Relaxed structures from a DFT study of the aqueous equilibrium [Hf(HO2)(OH)3(H2O)2] ⇌ [Hf(O2)(OH)3(H2O)2]⁻ + H⁺; ligand, in any protonation state: peroxide

They can include metastable forms and fragments. Learned potentials proposed many of the starting structures.

A dissolved species (8 H, 1 Hf and 7 O atoms, singlet), relaxed in B3LYP-D4 in a continuum of water:
16
pbc="F F F"
Hf 0.751 0.364 0.096
O -0.995 1.432 0.625
O -2.305 0.986 0.199
O -0.77 -0.235 -1.547
O -0.409 -1.314 1.279
O 1.796 -1.201 -0.637
O 1.536 1.869 -0.987
O 1.777 0.717 1.798
H -2.746 1.823 -0.033
H -0.857 -1.172 -1.78
H -1.646 0.058 -1.197
H -0.314 -2.23 0.97
H -1.362 -1.174 1.412
H 1.482 -1.88 -1.248
H 2.327 1.794 -1.537
H 1.735 0.162 2.589

A dissolved species (6 H, 1 Hf and 6 O atoms, singlet), relaxed in B3LYP-D4 in a continuum of water:
13
pbc="F F F"
Hf 0.218 -0.579 0.197
O -0.178 -0.456 -1.854
O 0.926 0.515 -1.746
O -1.253 1.273 0.259
O 1.502 -2.118 0.11
O 1.301 0.569 1.438
O -1.27 -1.521 1.159
H 0.49 1.379 -1.879
H -0.85 2.151 0.354
H -1.913 1.358 -0.449
H 1.364 -2.926 -0.405
H 1.692 1.433 1.252
H -2.03 -1.08 1.564

A dissolved species (10 H, 1 Hf and 8 O atoms, singlet), relaxed in B3LYP-D4 in a continuum of water:
19
pbc="F F F"
Hf 0.29 0.123 0.396
O 0.98 -0.57 -1.542
O 0.487 0.105 -2.736
O -1.188 -1.658 -0.17
O 1.263 0.868 2.447
O 1.499 -1.414 0.991
O -1.262 0.397 1.72
O 1.288 1.878 0.033
O -1.243 1.058 -1.061
H -2.12 0.642 -1.042
H 1.507 -2.223 0.462
H -2.167 0.19 1.449
H -0.783 -2.273 -0.804
H 1.622 1.759 2.3
H 1.395 2.142 -0.892
H 0.201 -0.638 -3.295
H -0.854 0.843 -1.949
H -1.482 -2.204 0.577
H 0.567 0.975 3.117

A dissolved species (8 H, 1 Hf and 7 O atoms, singlet), relaxed in B3LYP-D4 in a continuum of water:
16
pbc="F F F"
Hf 0.162 -0.322 0.468
O -0.464 -1.725 1.9
O -1.752 -1.212 1.408
O -1.483 0.781 -0.813
O -0.094 -1.485 -1.214
O 2.002 -0.91 1.109
O -0.094 1.374 1.568
O 1.486 1.012 -0.921
H -2.115 -1.949 0.879
H -1.54 0.475 -1.734
H -1.437 1.75 -0.856
H 0.411 -2.309 -1.246
H 2.778 -0.485 0.719
H -0.629 2.155 1.377
H 1.414 1.969 -0.77
H 1.355 0.883 -1.875

A dissolved species (8 H, 1 Hf and 7 O atoms, singlet), relaxed in B3LYP-D4 in a continuum of water:
16
pbc="F F F"
Hf -0.497 -0.196 -0.342
O -2.431 -0.447 -0.955
O -1.465 -0.688 -2.075
O -0.015 -2.046 0.38
O 1.182 0.396 1.229
O -1.656 0.244 1.58
O 1.343 -0.486 -1.712
O -0.15 1.817 -0.652
H 0.741 -2.329 0.909
H 1.628 1.239 1.048
H 1.886 -0.251 1.398
H -2.507 0.704 1.49
H -1.172 0.7 2.288
H 1.942 -1.21 -1.464
H 1.904 0.297 -1.833
H -0.732 2.257 -1.288

A dissolved species (6 H, 1 Hf and 6 O atoms, singlet), relaxed in B3LYP-D4 in a continuum of water:
13
pbc="F F F"
Hf -0.434 0.084 -0.211
O -2.002 -0.167 -1.485
O -2.22 0.997 -0.561
O 0.405 -1.735 -1.335
O 1.037 1.102 -1.141
O -0.611 -1.188 1.344
O -0.247 1.7 1.405
H 0.476 2.343 1.312
H 0.535 -2.551 -0.823
H 1.974 1.106 -0.903
H 0.105 -1.499 1.915
H 1.219 -1.597 -1.847
H -0.236 1.404 2.33

A dissolved species (10 H, 1 Hf and 8 O atoms, singlet), relaxed in B3LYP-D4 in a continuum of water:
19
pbc="F F F"
Hf -0.141 0.084 0.167
O -1.522 0.84 -1.229
O -1.058 0.959 -2.601
O -0.163 -1.734 -1.321
O 1.221 0.605 -1.371
O 1.858 -0.987 0.785
O -0.678 -1.484 1.407
O 0.538 1.609 1.327
O -2.12 0.837 1.207
H 0.08 -2.591 -0.935
H 0.379 -1.638 -2.121
H 1.69 1.44 -1.226
H -0.071 0.907 -2.456
H 2.669 -0.499 0.57
H 1.933 -1.241 1.719
H -1.601 -1.535 1.69
H 1.487 1.791 1.355
H -2.051 0.951 2.17
H -2.448 1.685 0.864

A dissolved species (8 H, 1 Hf and 7 O atoms, singlet), relaxed in B3LYP-D4 in a continuum of water:
16
pbc="F F F"
Hf -0.522 -0.135 -0.328
O -2.495 -0.23 -0.857
O -1.599 -0.475 -2.032
O -0.147 -2.053 0.269
O 1.28 0.231 1.169
O -1.553 0.275 1.671
O 1.228 -0.467 -1.802
O -0.057 1.866 -0.539
H 0.597 -2.417 0.764
H 1.788 1.046 1.025
H 1.932 -0.48 1.274
H -2.394 0.76 1.636
H -1.021 0.698 2.366
H 1.758 -1.266 -1.641
H 1.862 0.264 -1.88
H -0.656 2.384 -1.096

A dissolved species (10 H, 1 Hf and 8 O atoms, singlet), relaxed in B3LYP-D4 in a continuum of water:
19
pbc="F F F"
Hf -0.345 -0.162 -0.581
O 0.027 -0.028 2.046
O 1.44 0.065 2.327
O 1.711 0.022 -0.22
O 0.051 -2.23 0.5
O -0.559 1.122 -2.15
O -0.504 -1.665 -1.956
O -2.222 -0.2 0.196
O -0.335 2.081 0.294
H -0.681 0.794 -3.05
H -2.483 0.09 1.08
H -0.726 -1.469 -2.876
H 1.782 0.094 1.369
H 2.157 0.785 -0.615
H 0.309 -2.916 -0.138
H -0.525 2.688 -0.44
H 0.695 -2.275 1.224
H 0.521 2.368 0.651
H -0.313 0.836 2.34

A dissolved species with 12 outer waters (32 H, 1 Hf and 19 O atoms, singlet), relaxed in B3LYP-D4 in a continuum of water:
52
pbc="F F F"
Hf -0.768 0.014 0.096
O -2.68 -0.52 -0.523
O -1.699 -0.669 -1.626
O -0.219 -1.819 0.844
O 0.978 0.682 1.529
O -1.922 0.323 2.031
O 0.943 0.12 -1.35
O -0.957 2.09 -0.143
H 0.325 -2.018 1.631
H 1.215 1.635 1.427
H 1.813 0.153 1.408
H -2.326 1.23 2.078
H -1.386 0.204 2.851
H 1.561 -0.659 -1.37
H 1.525 0.931 -1.323
H -1.033 2.439 -1.061
O -1.442 -3.121 -2.741
H -1.581 -2.225 -2.333
H -1.171 -2.94 -3.653
O 2.554 2.261 -1.268
H 2.497 2.81 -2.065
H 2.159 2.806 -0.547
O 2.59 -2.002 -1.224
H 3.22 -2.206 -1.932
H 1.923 -2.746 -1.201
O -1.12 3.099 -2.749
H -1.597 2.334 -3.162
H -0.229 3.072 -3.129
O -2.515 0.922 -3.615
H -2.211 0.519 -4.442
H -2.216 0.3 -2.895
O -0.003 -0.04 3.964
H 0.103 0.546 4.729
H 0.502 0.376 3.227
O -2.754 -3.06 0.612
H -1.822 -2.879 0.856
H -2.966 -2.22 0.146
O 3.099 -0.952 1.257
H 3.041 -1.365 0.361
H 4.006 -0.626 1.348
O 1.153 3.289 0.832
H 0.26 2.993 0.475
H 1.012 4.094 1.351
O -2.786 2.849 1.641
H -2.408 3.515 2.234
H -2.113 2.729 0.913
O 1.48 -2.344 3.105
H 2.171 -1.889 2.577
H 1.044 -1.627 3.608
O 0.577 -3.718 -0.909
H -0.072 -3.615 -1.643
H 0.243 -3.074 -0.228

A dissolved species with 12 outer waters (32 H, 1 Hf and 19 O atoms, singlet), relaxed in B3LYP-D4 in a continuum of water:
52
pbc="F F F"
Hf 0.361 -0.939 -0.517
O -1.066 -1.755 -1.761
O 0.283 -1.884 -2.371
O 0.916 -2.603 0.575
O 1.218 0.179 1.344
O -1.458 -0.69 0.761
O 2.531 -0.757 -1.159
O 0.154 1.047 -1.249
H 0.922 -3.415 0.032
H 0.951 1.13 1.36
H 2.203 0.14 1.412
H -1.919 0.195 0.687
H -1.256 -0.804 1.733
H 3.163 -0.622 -0.41
H 2.668 -0.011 -1.796
H -0.631 1.169 -1.806
O 2.257 1.362 -2.836
H 1.453 1.429 -2.244
H 2.731 2.203 -2.755
O -3.986 1.83 3.007
H -4.693 1.169 2.963
H -3.556 1.808 2.116
O 0.473 -0.168 -4.517
H 0.422 -0.828 -3.781
H 1.12 0.482 -4.184
O 3.834 -0.47 1.197
H 3.707 -1.345 1.656
H 4.682 -0.104 1.488
O -0.614 -0.887 3.284
H 0.211 -0.494 2.944
H -1.054 -0.174 3.811
O -2.136 0.187 -3.353
H -1.341 0.317 -3.91
H -1.85 -0.54 -2.742
O 3.026 -2.823 2.178
H 2.197 -2.767 1.615
H 2.715 -2.788 3.095
O -3.301 2.178 -1.904
H -2.852 1.495 -2.467
H -2.973 3.03 -2.228
O -2.569 1.741 0.68
H -1.73 2.237 0.81
H -2.855 1.94 -0.25
O 0.792 -4.494 -1.718
H 1.683 -4.732 -2.012
H 0.647 -3.577 -2.064
O -1.983 1.02 4.697
H -2.716 1.332 4.108
H -1.464 1.815 4.893
O 0.067 2.601 0.857
H 0.488 3.469 0.776
H 0.128 2.162 -0.045

A dissolved species with 12 outer waters (32 H, 1 Hf and 19 O atoms, singlet), relaxed in B3LYP-D4 in a continuum of water:
52
pbc="F F F"
Hf 0.795 -1.129 0.426
O 0.381 -2.338 2.094
O -0.897 -1.672 1.809
O -1.023 -0.222 -0.627
O 0.349 -2.579 -1.011
O 2.693 -1.809 0.705
O 0.977 0.666 1.473
O 1.774 0.164 -1.246
H -1.548 -2.369 1.427
H -1.23 -0.378 -1.58
H -1.372 0.671 -0.392
H 0.999 -3.286 -1.116
H 3.438 -1.401 0.239
H 0.548 0.895 2.322
H 1.483 1.104 -1.149
H 1.522 -0.113 -2.176
O -4.518 -1.062 1.317
H -3.886 -0.391 1.666
H -4.876 -0.671 0.506
O 0.794 2.603 -0.323
H 1.489 3.271 -0.131
H 0.853 1.96 0.442
O 1.053 -0.61 -3.685
H 1.2 0.064 -4.367
H 0.074 -0.715 -3.628
O 3.042 4.073 0.447
H 3.288 3.244 0.937
H 2.915 4.745 1.134
O -1.638 -0.924 -3.19
H -1.936 -1.818 -2.886
H -2.389 -0.519 -3.648
O -2.026 -3.245 -1.835
H -2.02 -4.116 -2.259
H -1.074 -3.069 -1.538
O -1.86 2.267 0.127
H -0.971 2.653 -0.067
H -2.49 2.715 -0.456
O -2.501 0.622 2.328
H -2.311 1.235 1.585
H -1.872 -0.117 2.2
O 3.555 1.651 1.61
H 4.003 1.19 0.867
H 2.641 1.267 1.608
O -2.764 -3.151 0.844
H -2.606 -3.23 -0.127
H -3.461 -2.456 0.944
O -0.305 1.464 3.898
H -1.192 1.316 3.504
H -0.231 2.425 3.997
O 4.477 0.242 -0.651
H 5.076 0.608 -1.318
H 3.577 0.275 -1.049

A dissolved species with 12 outer waters (32 H, 1 Hf and 19 O atoms, singlet), relaxed in B3LYP-D4 in a continuum of water:
52
pbc="F F F"
Hf 0.13 -0.283 0.164
O 0.132 -0.986 2.148
O -1.123 -0.239 2.04
O -1.765 0.78 -0.636
O -0.878 -1.876 -0.687
O 2.008 -1.191 0.252
O 0.667 1.673 0.628
O 0.862 0.114 -1.933
H -1.844 -0.967 2.055
H -2.63 0.351 -0.41
H -1.817 1.742 -0.417
H -0.966 -2.685 -0.146
H 2.487 -1.278 -0.585
H 1.601 1.954 0.593
H 1.728 0.605 -2.02
H 0.21 0.546 -2.549
O 3.484 2.197 0.513
H 4.039 2.935 0.804
H 3.682 1.435 1.124
O -2.908 -2.103 1.962
H -3.386 -1.77 1.169
H -2.357 -2.858 1.656
O -1.134 3.369 -0.158
H -0.361 2.836 0.221
H -1.442 3.959 0.545
O 3.712 -0.027 2.019
H 3.116 0.137 2.785
H 3.125 -0.51 1.38
O 3.222 1.359 -2.069
H 3.382 1.722 -1.161
H 3.226 2.129 -2.656
O 1.706 0.302 3.96
H 1.426 1.229 3.989
H 1.078 -0.134 3.328
O -2.913 -2.016 -2.348
H -2.755 -1.417 -3.094
H -2.08 -1.964 -1.785
O -1.133 1.231 -3.362
H -0.972 2.202 -3.279
H -1.642 1.021 -2.554
O -0.74 3.924 -2.812
H 0.171 4.227 -2.938
H -0.845 3.828 -1.834
O -1.052 -4.054 1.166
H -1.217 -4.949 0.835
H -0.069 -3.979 1.276
O 1.658 -3.69 1.289
H 1.813 -2.776 0.927
H 2.026 -3.671 2.185
O -3.98 -0.742 -0.221
H -4.891 -0.421 -0.287
H -3.788 -1.222 -1.07

A dissolved species (7 H, 1 Hf and 7 O atoms, charge -1, singlet), relaxed in B3LYP-D4 in a continuum of water:
15
pbc="F F F"
Hf 0.008 -0.428 0.511
O -1.633 0.939 0.283
O -2.286 1.012 -1.022
O 0.375 0.659 2.214
O 1.093 1.315 -0.733
O -0.856 -1.975 1.509
O -0.684 -1.002 -1.396
O 1.872 -1.253 0.291
H 2.565 -0.94 -0.305
H 0.075 1.554 2.42
H 0.553 2.118 -0.819
H -1.136 -2.776 1.044
H -1.826 0.259 -1.485
H -0.068 -1.095 -2.135
H 1.946 1.614 -0.378

A dissolved species (5 H, 1 Hf and 6 O atoms, charge -1, singlet), relaxed in B3LYP-D4 in a continuum of water:
12
pbc="F F F"
Hf 0.342 -0.306 0.358
O 0.762 -1.791 -1.029
O 1.552 -0.531 -1.305
O 0.587 1.722 0.597
O -1.245 0.391 -1.33
O -1.399 -1.023 1.169
O 1.499 -0.85 1.934
H 0.524 2.367 -0.12
H -2.167 -1.342 0.677
H -1.979 0.932 -0.996
H 2.377 -0.48 2.096
H -0.853 0.911 -2.051

A dissolved species (3 H, 1 Hf and 5 O atoms, charge -1, singlet), relaxed in B3LYP-D4 in a continuum of water:
9
pbc="F F F"
Hf -0.001 -0.155 0
O -1.852 -0.865 -0.565
O -1.866 0.633 -0.353
O 1.211 -1.03 -1.358
O 0.401 -1.017 1.777
O 0.78 1.721 0.178
H 1.028 -1.102 -2.305
H 0.018 -0.716 2.614
H 0.281 2.531 0.011

A dissolved species (7 H, 1 Hf and 7 O atoms, charge -1, singlet), relaxed in B3LYP-D4 in a continuum of water:
15
pbc="F F F"
Hf -0.068 -0.405 0.456
O -1.717 0.97 0.381
O -2.489 1.018 -0.859
O 0.466 0.56 2.185
O 1.096 1.446 -0.555
O -1.094 -1.921 1.33
O -0.665 -0.773 -1.527
O 1.729 -1.358 0.105
H 2.462 -1.276 0.731
H 0.852 1.444 2.242
H 1.746 1.191 -1.23
H -0.73 -2.812 1.416
H -1.982 0.358 -1.405
H -0.113 -0.52 -2.279
H 0.505 2.08 -0.993

A dissolved species (7 H, 1 Hf and 7 O atoms, charge -1, singlet), relaxed in B3LYP-D4 in a continuum of water:
15
pbc="F F F"
Hf -0.632 -0.082 -0.232
O -2.405 -0.924 -0.877
O -1.302 -1.94 -0.883
O 1.361 -1.399 -0.125
O 0.253 0.506 -2.021
O 1.121 1.354 0.593
O -0.7 -0.508 1.804
O -1.716 1.68 -0.045
H 1.263 -2.261 0.311
H 2.08 -0.949 0.348
H 1.055 0.077 -2.345
H 0.971 1.71 1.484
H 1.326 2.121 0.033
H -0.021 -1.045 2.231
H -2.654 1.66 -0.276

A dissolved species (5 H, 1 Hf and 6 O atoms, charge -1, singlet), relaxed in B3LYP-D4 in a continuum of water:
12
pbc="F F F"
Hf -0.07 0.331 -0.017
O -1.697 0.77 -1.206
O -1.072 2.014 -0.64
O 1.175 1.6 1.032
O -0.704 -1.88 -0.669
O -0.749 -0.558 1.713
O 1.468 -0.314 -1.227
H 1.053 2.558 1.005
H -0.035 -2.324 -1.215
H -0.862 -2.472 0.085
H -0.698 -0.032 2.524
H 2.191 0.309 -1.385

A dissolved species (5 H, 1 Hf and 6 O atoms, charge -1, singlet), relaxed in B3LYP-D4 in a continuum of water:
12
pbc="F F F"
Hf 0.25 -0.027 0.063
O -1.619 1.12 -1.04
O -1.681 0.813 0.397
O 0.079 -0.355 2.092
O -0.433 -1.452 -1.243
O 2.072 -0.959 0.273
O 1.192 1.691 -0.524
H 0.006 -2.313 -1.261
H -0.727 -0.04 2.524
H 0.676 2.399 -0.935
H 2.409 -1.344 1.092
H -2.225 0.468 -1.439

A dissolved species (9 H, 1 Hf and 8 O atoms, charge -1, singlet), relaxed in B3LYP-D4 in a continuum of water:
18
pbc="F F F"
Hf -0.257 0.28 -0.252
O 1.932 -1.711 0.544
O 0.851 -1.576 -0.426
O -0.864 -1.052 -2.223
O -0.921 1.877 0.926
O -0.229 -0.764 1.927
O 0.034 1.497 -1.879
O -2.274 -0.264 -0.172
O 1.692 0.846 0.501
H -0.33 -1.865 -2.217
H -1.77 -1.334 -2.013
H -0.205 2.389 1.327
H 0.586 -1.309 1.91
H -0.114 -0.141 2.662
H 0.282 2.411 -1.681
H -2.8 0.069 0.566
H 2.196 1.389 -0.122
H 2.192 -0.742 0.622

A dissolved species (7 H, 1 Hf and 7 O atoms, charge -1, singlet), relaxed in B3LYP-D4 in a continuum of water:
15
pbc="F F F"
Hf -0.301 0.253 -0.483
O 2.136 1.609 0.878
O 1.731 0.942 -0.358
O -0.374 1.022 1.475
O -2.062 -0.771 -0.157
O 0.644 -1.658 0.64
O -1.028 1.895 -1.424
O 0.297 -0.771 -2.156
H 1.497 -1.465 1.063
H -1.976 2.054 -1.533
H -0.46 0.435 2.239
H 0.847 -1.564 -2.17
H -2.332 -1.485 -0.75
H 0.09 -2.038 1.34
H 1.289 1.543 1.397

A dissolved species (5 H, 1 Hf and 6 O atoms, charge -1, singlet), relaxed in B3LYP-D4 in a continuum of water:
12
pbc="F F F"
Hf 0.042 0.188 -0.065
O -0.902 -0.707 1.957
O 0.042 0.416 2.066
O 0.785 -1.719 -0.065
O -1.926 0.614 -0.412
O 0.461 0.448 -2.081
O 1.324 1.782 0.167
H 1.69 2.138 -0.655
H -2.579 0.44 0.281
H 1.416 -1.968 -0.754
H 0.032 -0.157 -2.704
H -0.384 -1.474 2.266

A dissolved species (3 H, 1 Hf and 5 O atoms, charge -1, singlet), relaxed in B3LYP-D4 in a continuum of water:
9
pbc="F F F"
Hf -0.172 -0.014 0.341
O -1.022 0.085 2.211
O -1.265 -1.263 1.571
O -0.096 -1.554 -1.009
O 1.762 0.368 0.777
O -1.132 1.471 -0.632
H 2.438 0.495 0.096
H 0.356 -1.367 -1.846
H -0.868 1.78 -1.51

A dissolved species (7 H, 1 Hf and 7 O atoms, charge -1, singlet), relaxed in B3LYP-D4 in a continuum of water:
15
pbc="F F F"
Hf -0.176 0.157 -0.628
O 2.018 0.999 1.319
O 1.784 0.853 -0.114
O -0.582 1.231 1.154
O -1.831 -1.025 -0.471
O 0.722 -1.515 0.834
O -0.921 1.589 -1.866
O 0.797 -0.825 -2.172
H 1.387 -1.063 1.388
H -1.496 2.289 -1.525
H -1.235 0.905 1.788
H 0.299 -1.141 -2.938
H -1.954 -1.746 0.159
H 0.097 -1.923 1.454
H 1.093 1.216 1.619

A dissolved species (3 H, 1 Hf and 5 O atoms, charge -1, singlet), relaxed in B3LYP-D4 in a continuum of water:
9
pbc="F F F"
Hf 0.256 -0.045 -0.122
O 0.454 -1.546 -1.525
O 1.756 -0.807 -1.303
O 0.258 1.884 -0.74
O 1.039 -0.342 1.72
O -1.714 -0.446 0.141
H 0.557 -0.114 2.528
H -2.239 -1.119 -0.312
H -0.366 2.535 -0.388

A dissolved species (3 H, 1 Hf and 5 O atoms, charge -1, singlet), relaxed in B3LYP-D4 in a continuum of water:
9
pbc="F F F"
Hf 0.16 -0.043 0.056
O 1.781 -0.873 1.023
O 0.622 -0.645 1.968
O 0.682 1.802 -0.549
O 0.052 -1.178 -1.608
O -1.796 0.089 0.675
H -2.421 0.439 0.023
H 0.094 -2.144 -1.631
H 0.826 2.553 0.043

A dissolved species (7 H, 1 Hf and 7 O atoms, charge -1, singlet), relaxed in B3LYP-D4 in a continuum of water:
15
pbc="F F F"
Hf -0.411 -0.016 -0.385
O 0.282 1.992 -0.111
O 0.882 2.305 1.181
O 1.94 -0.321 -0.209
O -0.199 -2.065 -0.45
O -0.397 0.093 1.731
O -0.135 0.428 -2.386
O -2.431 0.137 -0.515
H 2.238 -1.163 0.173
H -1.003 -2.598 -0.525
H -0.069 -0.644 2.263
H -0.589 -0.082 -3.072
H -2.992 0.005 0.262
H 2.369 0.375 0.317
H 0.515 1.555 1.726

A dissolved species (7 H, 1 Hf and 7 O atoms, charge -1, singlet), relaxed in B3LYP-D4 in a continuum of water:
15
pbc="F F F"
Hf -0.001 -0.427 0.505
O -1.623 0.962 0.277
O -2.282 1.036 -1.025
O 0.37 0.65 2.216
O 1.095 1.317 -0.727
O -0.875 -1.97 1.502
O -0.706 -0.999 -1.397
O 1.856 -1.263 0.277
H 2.558 -0.939 -0.302
H 0.068 1.543 2.425
H 0.614 2.16 -0.714
H -1.151 -2.771 1.036
H -1.833 0.275 -1.486
H -0.091 -1.102 -2.136
H 2.001 1.529 -0.45

A dissolved species with 12 outer waters (31 H, 1 Hf and 19 O atoms, charge -1, singlet), relaxed in B3LYP-D4 in a continuum of water:
51
pbc="F F F"
Hf 0.836 -0.417 -0.929
O -0.868 -1.288 -1.753
O 0.14 -2.335 -1.454
O 2.635 -1.802 -0.361
O 1.885 -0.139 -2.698
O 2.479 1.045 -0.195
O 0.431 -0.608 1.16
O -0.271 1.351 -1.022
H 2.414 -2.455 0.361
H 3.396 -1.294 -0.038
H 1.915 -0.903 -3.298
H 2.275 1.498 0.653
H 2.744 1.709 -0.88
H 0.9 -1.327 1.611
H -1.244 1.279 -1.124
O -0.682 -3.863 0.567
H -0.445 -3.279 -0.209
H -1.32 -3.344 1.08
O -2.956 2.942 1.245
H -3.038 2.337 2.019
H -1.987 3.121 1.171
O -0.243 3.307 0.837
H 0.303 2.912 1.546
H -0.215 2.605 0.131
O 0.435 3.377 -2.646
H 0.147 2.628 -2.052
H 0.271 4.179 -2.13
O 1.265 -2.86 -3.87
H 0.846 -2.743 -2.976
H 1.994 -3.48 -3.72
O -3.144 -1.379 -0.315
H -2.834 -1.32 0.616
H -2.299 -1.439 -0.835
O 1.414 1.605 2.299
H 1.006 0.741 2.001
H 1.882 1.418 3.125
O -3.129 1.338 -1.029
H -3.245 0.407 -0.731
H -3.138 1.881 -0.205
O 1.786 -3.395 1.619
H 2.265 -4.209 1.834
H 0.886 -3.678 1.311
O -1.974 -1.007 2.194
H -1.873 -1.771 2.781
H -1.06 -0.838 1.811
O -3.159 1.15 3.356
H -2.622 1.431 4.112
H -2.692 0.357 2.988
O 3.005 2.309 -2.541
H 2.183 2.844 -2.631
H 2.699 1.398 -2.788

A dissolved species with 12 outer waters (31 H, 1 Hf and 19 O atoms, charge -1, singlet), relaxed in B3LYP-D4 in a continuum of water:
51
pbc="F F F"
Hf 0.331 -0.201 -0.298
O -1.145 -1.39 -1.189
O 0.052 -2.208 -0.9
O 2.34 -1.216 0.269
O 1.302 0.373 -2.043
O 1.548 1.64 0.506
O -0.052 -0.488 1.783
O -1.134 1.261 -0.338
H 2.252 -1.998 0.877
H 3.034 -0.636 0.664
H 1.54 -0.349 -2.648
H 1.077 2.06 1.266
H 1.719 2.313 -0.21
H 0.633 -0.981 2.258
H -2.059 1.023 -0.542
O -3.906 0.625 -0.795
H -3.865 -0.293 -0.428
H -4.43 1.129 -0.156
O -0.543 -3.894 1.127
H -0.389 -3.296 0.347
H -1.146 -3.379 1.703
O 2.015 -3.351 1.901
H 1.07 -3.604 1.723
H 2.039 -3.098 2.836
O 0.053 2.033 2.753
H -0.053 1.068 2.523
H 0.581 2.044 3.565
O 2.101 2.921 -1.764
H 1.367 3.526 -2.022
H 1.838 2.018 -2.081
O -3.459 -1.954 0.043
H -3.195 -1.957 0.988
H -2.586 -1.861 -0.421
O 4.029 0.71 1.261
H 3.204 1.224 1.105
H 4.135 0.686 2.224
O 1.432 -2.422 -3.242
H 2.299 -2.782 -3.005
H 0.925 -2.409 -2.389
O -0.045 4.621 -2.255
H -0.476 4.425 -1.382
H 0.198 5.558 -2.214
O -1.177 3.844 0.087
H -0.609 4.019 0.852
H -1.141 2.843 -0.04
O -2.141 -1.969 2.492
H -1.393 -1.336 2.278
H -2.361 -1.829 3.424
O -1.726 -1.126 -3.821
H -1.484 -1.226 -2.864
H -2.602 -0.712 -3.806

A dissolved species with 12 outer waters (31 H, 1 Hf and 19 O atoms, charge -1, singlet), relaxed in B3LYP-D4 in a continuum of water:
51
pbc="F F F"
Hf 0.269 -1.118 -0.579
O -1.379 0.383 -0.686
O -2.093 0.454 -1.954
O 0.644 -0.001 1.137
O 1.309 0.461 -1.895
O -0.769 -2.568 0.379
O -0.575 -1.644 -2.457
O 2.068 -2.037 -0.633
H 2.92 -1.575 -0.496
H 0.414 0.941 1.086
H 0.739 1.162 -2.302
H -1.028 -3.449 0.033
H -1.72 -0.353 -2.408
H -0.044 -1.476 -3.248
H 2.164 0.908 -1.667
O -3.272 0.298 1.222
H -2.602 0.315 0.485
H -3.055 -0.531 1.709
O -0.388 2.293 -2.993
H -0.409 3.082 -2.429
H -1.142 1.734 -2.677
O -0.466 -0.106 3.641
H -0.997 0.712 3.547
H 0.007 -0.154 2.773
O -2.289 -1.963 2.548
H -1.683 -1.385 3.064
H -1.739 -2.23 1.764
O -1.997 2.141 2.728
H -2.603 2.747 3.179
H -2.573 1.506 2.218
O -1.598 -5.031 -0.694
H -1.91 -4.61 -1.535
H -2.403 -5.338 -0.251
O 4.424 -0.504 -0.014
H 4.041 -0.164 0.829
H 4.293 0.258 -0.613
O -2.222 -3.67 -2.977
H -3.121 -3.31 -2.979
H -1.626 -2.885 -2.795
O 2.254 3.094 0.772
H 2.387 4.038 0.948
H 1.278 2.979 0.649
O -0.46 2.699 0.438
H -0.828 1.957 -0.108
H -0.989 2.671 1.266
O 3.539 1.855 -1.276
H 3.81 2.467 -1.976
H 3.139 2.412 -0.559
O 3.073 0.66 2.131
H 2.203 0.289 1.831
H 3.006 1.585 1.823

A dissolved species with 12 outer waters (31 H, 1 Hf and 19 O atoms, charge -1, singlet), relaxed in B3LYP-D4 in a continuum of water:
51
pbc="F F F"
Hf -0.592 -0.33 -0.216
O -2.119 1.209 -0.51
O -2.884 1.12 -1.749
O -0.353 0.622 1.589
O 0.687 1.21 -1.262
O -1.764 -1.784 0.646
O -1.298 -0.972 -2.09
O 1.186 -1.412 -0.251
H 1.952 -1.042 0.233
H -1.01 0.691 2.31
H 0.365 2.147 -1.254
H -1.976 -2.553 0.092
H -2.473 0.305 -2.147
H -0.747 -0.835 -2.89
H 1.669 1.181 -1.42
O -0.696 3.493 -0.945
H -1.327 2.775 -0.684
H -0.298 3.822 -0.105
O -2.351 0.599 3.583
H -2.249 0.852 4.512
H -2.449 -0.39 3.569
O 0.868 -4.082 -0.432
H 1.023 -3.109 -0.287
H 0.711 -4.445 0.453
O 0.402 -0.744 -4.358
H 0.584 0.18 -4.584
H 1.176 -1.03 -3.815
O 2.387 -1.528 -2.649
H 2.842 -2.375 -2.761
H 1.914 -1.577 -1.77
O 1.802 1.972 2.142
H 1.918 1.988 3.104
H 0.952 1.444 1.978
O -3.926 1.646 1.482
H -3.452 1.332 2.279
H -3.281 1.488 0.747
O 3.352 0.052 0.955
H 2.882 0.762 1.461
H 4.102 -0.22 1.505
O 3.329 0.911 -1.665
H 3.202 0.06 -2.138
H 3.507 0.635 -0.736
O -2.567 -2.064 3.155
H -1.904 -2.599 3.617
H -2.245 -2.007 2.206
O -1.616 -3.678 -1.751
H -1.522 -2.714 -1.958
H -0.764 -3.906 -1.319
O 0.624 4.349 1.359
H 1.125 3.548 1.649
H 1.302 4.999 1.121
